Relaxed structures: Be2SSe

Hydrostatic pressure was applied to Be2SSe. The atoms and the lattice relaxed at each pressure.

Be2SSe (P-4m2), relaxed in PBEsol (GPAW):
{"group": "P-4m2", "cell": {"a": 3.533, "c": 4.993}, "sites": [["Be", "2g", 0, 0.5, 0.2639], ["S", "1c", 0.5, 0.5, 0.5], ["Se", "1a", 0, 0, 0]]}

Be2SSe (P-4m2), relaxed in LDA (Quantum ESPRESSO):
{"group": "P-4m2", "cell": {"a": 3.492, "c": 4.935}, "sites": [["Be", "2g", 0, 0.5, 0.264], ["S", "1c", 0.5, 0.5, 0.5], ["Se", "1a", 0, 0, 0]]}

Be2SSe (P-4m2), relaxed in HSE12s (VASP):
{"group": "P-4m2", "cell": {"a": 3.528, "c": 4.985}, "sites": [["Be", "2g", 0, 0.5, 0.2634], ["S", "1c", 0.5, 0.5, 0.5], ["Se", "1a", 0, 0, 0]]}

Be2SSe (P-4m2), at 2 GPa, relaxed in r2SCAN (VASP):
{"group": "P-4m2", "cell": {"a": 3.525, "c": 4.981}, "sites": [["Be", "2g", 0, 0.5, 0.2636], ["S", "1c", 0.5, 0.5, 0.5], ["Se", "1a", 0, 0, 0]]}

Be2SSe (P-4m2), at 2 GPa, relaxed in PBEsol (GPAW):
{"group": "P-4m2", "cell": {"a": 3.508, "c": 4.956}, "sites": [["Be", "2g", 0, 0.5, 0.2641], ["S", "1c", 0.5, 0.5, 0.5], ["Se", "1a", 0, 0, 0]]}

Be2SSe (P-4m2), at 2 GPa, relaxed in LDA (Quantum ESPRESSO):
{"group": "P-4m2", "cell": {"a": 3.468, "c": 4.901}, "sites": [["Be", "2g", 0, 0.5, 0.2642], ["S", "1c", 0.5, 0.5, 0.5], ["Se", "1a", 0, 0, 0]]}

Be2SSe (P-4m2), at 2 GPa, relaxed in HSE06 (VASP):
{"group": "P-4m2", "cell": {"a": 3.51, "c": 4.959}, "sites": [["Be", "2g", 0, 0.5, 0.2637], ["S", "1c", 0.5, 0.5, 0.5], ["Se", "1a", 0, 0, 0]]}

Be2SSe (P-4m2), at 2 GPa, relaxed in HSE12s (VASP):
{"group": "P-4m2", "cell": {"a": 3.503, "c": 4.95}, "sites": [["Be", "2g", 0, 0.5, 0.2635], ["S", "1c", 0.5, 0.5, 0.5], ["Se", "1a", 0, 0, 0]]}

Be2SSe (P-4m2), at 4 GPa, relaxed in r2SCAN (VASP):
{"group": "P-4m2", "cell": {"a": 3.502, "c": 4.947}, "sites": [["Be", "2g", 0, 0.5, 0.2638], ["S", "1c", 0.5, 0.5, 0.5], ["Se", "1a", 0, 0, 0]]}

Be2SSe (P-4m2), at 4 GPa, relaxed in PBEsol (GPAW):
{"group": "P-4m2", "cell": {"a": 3.484, "c": 4.922}, "sites": [["Be", "2g", 0, 0.5, 0.2642], ["S", "1c", 0.5, 0.5, 0.5], ["Se", "1a", 0, 0, 0]]}

Be2SSe (P-4m2), at 4 GPa, relaxed in LDA (Quantum ESPRESSO):
{"group": "P-4m2", "cell": {"a": 3.446, "c": 4.869}, "sites": [["Be", "2g", 0, 0.5, 0.2643], ["S", "1c", 0.5, 0.5, 0.5], ["Se", "1a", 0, 0, 0]]}

Be2SSe (P-4m2), at 4 GPa, relaxed in HSE06 (VASP):
{"group": "P-4m2", "cell": {"a": 3.486, "c": 4.926}, "sites": [["Be", "2g", 0, 0.5, 0.2638], ["S", "1c", 0.5, 0.5, 0.5], ["Se", "1a", 0, 0, 0]]}

Be2SSe (P-4m2), at 4 GPa, relaxed in HSE12s (VASP):
{"group": "P-4m2", "cell": {"a": 3.481, "c": 4.918}, "sites": [["Be", "2g", 0, 0.5, 0.2637], ["S", "1c", 0.5, 0.5, 0.5], ["Se", "1a", 0, 0, 0]]}

Be2SSe (P-4m2), at 8 GPa, relaxed in r2SCAN (VASP):
{"group": "P-4m2", "cell": {"a": 3.46, "c": 4.887}, "sites": [["Be", "2g", 0, 0.5, 0.2641], ["S", "1c", 0.5, 0.5, 0.5], ["Se", "1a", 0, 0, 0]]}

Be2SSe (P-4m2), at 8 GPa, relaxed in PBEsol (GPAW):
{"group": "P-4m2", "cell": {"a": 3.443, "c": 4.862}, "sites": [["Be", "2g", 0, 0.5, 0.2645], ["S", "1c", 0.5, 0.5, 0.5], ["Se", "1a", 0, 0, 0]]}

Be2SSe (P-4m2), at 8 GPa, relaxed in LDA (Quantum ESPRESSO):
{"group": "P-4m2", "cell": {"a": 3.407, "c": 4.812}, "sites": [["Be", "2g", 0, 0.5, 0.2646], ["S", "1c", 0.5, 0.5, 0.5], ["Se", "1a", 0, 0, 0]]}

Be2SSe (P-4m2), at 8 GPa, relaxed in HSE06 (VASP):
{"group": "P-4m2", "cell": {"a": 3.445, "c": 4.868}, "sites": [["Be", "2g", 0, 0.5, 0.2641], ["S", "1c", 0.5, 0.5, 0.5], ["Se", "1a", 0, 0, 0]]}

Be2SSe (P-4m2), at 8 GPa, relaxed in HSE12s (VASP):
{"group": "P-4m2", "cell": {"a": 3.439, "c": 4.86}, "sites": [["Be", "2g", 0, 0.5, 0.2639], ["S", "1c", 0.5, 0.5, 0.5], ["Se", "1a", 0, 0, 0]]}
